Relaxed surfaces of Ti4NiTe8 (P3m1)

Miller indices refer to the conventional cell with roughly a = 7.8 Å, c = 6.5 Å. A slab's termination, or an adsorbate's site, needn't be the most stable one. Unless it was free, the lattice is the bulk crystal's, which may come from another functional.

A (0001) slab (2 Ni, 16 Te and 8 Ti atoms), relaxed in RPBE with the first 9 atoms held:
26
Lattice="7.8424 0 0 -3.9212 6.7918 0 0 0 25.2298" pbc="T T F"
Te 1.998 1.153 11.135
Te 5.845 1.153 11.135
Te 3.921 4.485 11.135
Te 0 4.528 11.231
Ni 0 4.528 13.999
Te 0 2.117 14.428
Te -2.088 5.733 14.428
Te 2.088 5.733 14.428
Te 3.921 2.264 14.484
Te 0 2.178 7.698
Te 3.921 2.264 7.668
Te -2.035 5.703 7.698
Te 2.035 5.703 7.698
Ni 0 4.528 8.652
Ti 0 0 9.486
Ti 3.921 0.109 9.461
Ti 2.055 3.341 9.461
Ti 5.787 3.341 9.461
Ti -1.89 3.436 16.063
Ti 1.89 3.436 16.063
Ti 0 6.711 16.063
Ti 0 0 16.337
Te 2.004 1.157 17.821
Te 5.838 1.157 17.821
Te 0 4.528 17.841
Te 3.921 4.477 17.821

A (0001) slab (2 Ni, 16 Te and 8 Ti atoms), relaxed in RPBE with the first 13 atoms held:
26
Lattice="7.8424 0 0 -3.9212 6.7918 0 0 0 25.2298" pbc="T T F"
Te 0 4.528 6.139
Te 2.004 1.157 6.158
Te 5.838 1.157 6.158
Te 3.921 4.477 6.158
Ti 0 0 7.643
Ti -1.89 3.436 7.916
Ti 1.89 3.436 7.916
Ti 0 6.711 7.916
Te 3.921 2.264 9.496
Te 0 2.117 9.552
Te -2.088 5.733 9.552
Te 2.088 5.733 9.552
Ni 0 4.528 9.981
Te 1.946 1.124 12.947
Te 5.896 1.124 12.947
Te 0 4.528 12.872
Te 3.921 4.545 12.947
Ti 0 0 14.644
Ti 3.921 0.114 14.604
Ti 2.06 3.339 14.604
Ti 5.783 3.339 14.604
Ni 0 4.528 15.428
Te 0 2.19 16.397
Te 3.921 2.264 16.398
Te -2.025 5.697 16.397
Te 2.025 5.697 16.397

A (0001) slab with Cl added as an adsorbate (1 Cl, 2 Ni, 16 Te and 8 Ti atoms), relaxed in RPBE with the first 13 atoms held:
27
Lattice="7.8424 0 0 -3.9212 6.7918 0 0 0 25.2298" pbc="T T F"
Te 0 4.528 6.139
Te 2.004 1.157 6.158
Te 5.838 1.157 6.158
Te 3.921 4.477 6.158
Ti 0 0 7.643
Ti -1.89 3.436 7.916
Ti 1.89 3.436 7.916
Ti 0 6.711 7.916
Te 3.921 2.264 9.496
Te 0 2.117 9.552
Te -2.088 5.733 9.552
Te 2.088 5.733 9.552
Ni 0 4.528 9.981
Te 5.873 1.137 12.802
Te -0.015 4.536 12.854
Te 1.93 1.113 12.962
Te 3.922 4.564 12.962
Ti 7.691 0.087 14.59
Ti 4 0.16 14.567
Ti 5.783 3.248 14.567
Ti 2.047 3.346 14.571
Ni -0.036 4.549 15.407
Te -2.067 5.721 16.143
Te -0.031 2.211 16.377
Te 3.904 2.274 16.367
Te 1.991 5.713 16.377
Cl -2.242 5.822 18.626
